Relaxed structures: In0.0625Al0.9375As0.1875Sb0.8125/In0.25Ga0.75As0.1875Sb0.8125 on AlP0.25Sb0.75(001)

Each layer is strained to the substrate's lattice, and an alloy is one quasirandom cell.

Bulk In0.0625Al0.9375As0.1875Sb0.8125, strained in its (001) plane (In0.0625Al0.9375As0.1875Sb0.8125), relaxed in r2SCAN+rVV10:
{"group": "Pm", "cell": {"a": 8.47, "b": 8.47, "c": 12.381, "beta": 90.0}, "sites": [["Al", "1a", 0.0138, 0, 0.0697], ["Al", "1a", 0.0143, 0, 0.5672], ["Al", "1a", 0.4857, 0, 0.5675], ["Al", "1a", 0.4869, 0, 0.0693], ["Al", "1b", 0.0024, 0.5, 0.5599], ["Al", "1b", 0.485, 0.5, 0.0681], ["Al", "1b", 0.498, 0.5, 0.56], ["Al", "2c", 0.2518, 0.2364, 0.804], ["Al", "2c", 0.2523, 0.2486, 0.3004], ["Al", "2c", 0.7472, 0.248, 0.8151], ["Al", "2c", 0.7493, 0.2456, 0.3165], ["As", "1a", 0.2506, 0, 0.1882], ["As", "1a", 0.2511, 0, 0.6859], ["As", "1b", 0.2605, 0.5, 0.1942], ["In", "1b", 0.0125, 0.5, 0.0667], ["Sb", "1a", 0.7487, 0, 0.6852], ["Sb", "1a", 0.7504, 0, 0.1863], ["Sb", "1b", 0.2502, 0.5, 0.6879], ["Sb", "1b", 0.7399, 0.5, 0.1934], ["Sb", "1b", 0.75, 0.5, 0.6875], ["Sb", "2c", 0.0055, 0.2377, 0.9335], ["Sb", "2c", 0.0076, 0.2472, 0.4351], ["Sb", "2c", 0.4929, 0.2485, 0.9401], ["Sb", "2c", 0.4934, 0.2459, 0.4368]]}

Bulk In0.25Ga0.75As0.1875Sb0.8125, strained in its (001) plane (3 As, 12 Ga, 4 In and 13 Sb atoms), relaxed in r2SCAN+rVV10:
32
Lattice="8.4697 0 0 0 8.4697 0 0 0 12.5158" pbc="T T T"
Ga 4.226 4.378 0.643
Ga 8.467 4.303 0.721
Ga 4.168 8.334 0.754
In 0.087 8.429 0.852
Sb 2.131 4.329 2.231
Sb 6.333 4.355 2.256
As 2.244 8.352 2.322
Sb 6.248 8.37 2.348
In 2.153 2.038 3.824
Ga 2.145 6.412 3.838
In 6.331 2.137 3.948
Ga 6.345 6.354 3.954
Sb 0.03 6.385 5.443
Sb 4.22 6.364 5.467
Sb 0.048 2.085 5.656
Sb 4.196 2.086 5.673
Ga 4.236 4.283 7.04
Ga 8.464 4.307 7.067
Ga 4.161 8.398 7.149
Ga 0.082 8.39 7.171
Sb 6.316 4.273 8.64
Sb 2.143 4.351 8.557
As 2.139 8.33 8.575
Sb 6.336 8.437 8.659
In 2.133 2.029 10.053
Ga 2.221 6.421 10.147
Ga 6.32 2.117 10.175
Ga 6.227 6.364 10.256
Sb 0.021 6.323 11.6
Sb 8.413 2.177 11.731
As 4.192 6.392 11.691
Sb 4.271 2.09 11.811

A superlattice of the two layers (22 Al, 9 As, 17 Ga, 9 In and 39 Sb atoms), relaxed in r2SCAN:
96
Lattice="8.4697 0 0 0 8.4697 0 0 0 37.3454" pbc="T T T"
Al 0.16 4.273 0.83
Al 4.084 4.274 0.913
In 0.072 8.444 0.861
Al 4.125 8.417 0.931
Sb 6.377 4.266 2.278
As 2.099 4.261 2.379
As 2.184 8.454 2.437
Sb 6.274 8.449 2.469
Al 2.127 2.128 3.734
Al 2.122 6.35 3.77
Al 6.351 2.186 3.908
Al 6.356 6.29 3.961
Sb 0.056 2.149 5.396
Sb 4.184 2.162 5.404
Sb 0.061 6.325 5.432
Sb 4.18 6.314 5.431
Al 0.013 0.01 6.942
Al 4.222 0.009 6.934
Al 0.121 4.228 7.042
Al 4.112 4.231 7.039
Sb 2.117 0.003 8.515
Sb 6.351 0.003 8.515
As 2.126 4.234 8.498
Sb 6.34 4.233 8.493
Al 2.128 2.235 9.95
Al 2.127 6.237 9.953
Al 6.332 2.132 10.089
Al 6.333 6.338 10.09
Sb 4.174 2.128 11.613
Sb 0.047 2.23 11.554
Sb 0.046 6.24 11.565
Sb 4.175 6.342 11.623
In 0.123 0.006 13.191
Al 4.095 0.007 13.194
Al 4.136 4.228 13.201
Al 0.102 4.227 13.259
Sb 6.26 0.015 14.715
As 2.149 4.224 14.668
Sb 6.326 4.218 14.702
As 2.219 0.009 14.779
Al 2.168 6.32 16.047
Al 2.164 2.149 16.089
Al 6.31 6.354 16.243
Al 6.312 2.113 16.301
Sb 0.06 6.295 17.622
Sb 0.065 2.181 17.698
Sb 4.169 2.109 17.84
Sb 4.176 6.346 17.776
Ga 0.023 4.274 19.266
Ga 4.221 4.257 19.347
In 0.13 8.437 19.36
Ga 4.109 8.432 19.386
Sb 6.381 4.303 20.846
Sb 2.098 4.316 20.861
As 2.206 8.373 20.944
Sb 6.276 8.407 20.87
Ga 2.139 6.417 22.435
In 2.116 2.042 22.454
Ga 6.354 6.367 22.47
In 6.374 2.11 22.559
Sb 0.014 6.391 24.014
Sb 4.241 6.367 24.022
Sb 4.206 2.085 24.243
Sb 0.048 2.082 24.296
Ga 4.247 4.287 25.607
Ga 8.464 4.324 25.655
Ga 4.17 8.397 25.714
Ga 0.083 8.373 25.762
Sb 2.152 4.357 27.133
As 2.147 8.324 27.144
Sb 6.32 4.274 27.218
Sb 6.339 8.433 27.232
In 2.129 2.022 28.625
Ga 6.33 2.112 28.742
Ga 2.222 6.429 28.724
Ga 6.236 6.364 28.821
Sb 0.02 6.331 30.18
As 4.205 6.405 30.241
Sb 8.41 2.168 30.313
Sb 4.283 2.079 30.367
Ga 4.229 4.385 31.672
Ga 8.466 4.304 31.807
Ga 4.198 8.328 31.837
In 0.057 8.426 31.971
Sb 2.162 4.334 33.268
Sb 6.301 4.372 33.306
As 2.26 8.345 33.373
Sb 6.23 8.355 33.506
In 2.215 2.04 34.841
Ga 2.174 6.408 34.877
In 6.269 2.19 35.025
Ga 6.308 6.299 35.091
Sb 0.074 6.289 36.463
Sb 0.073 2.197 36.583
Sb 4.161 6.343 36.614
Sb 4.162 2.11 36.799
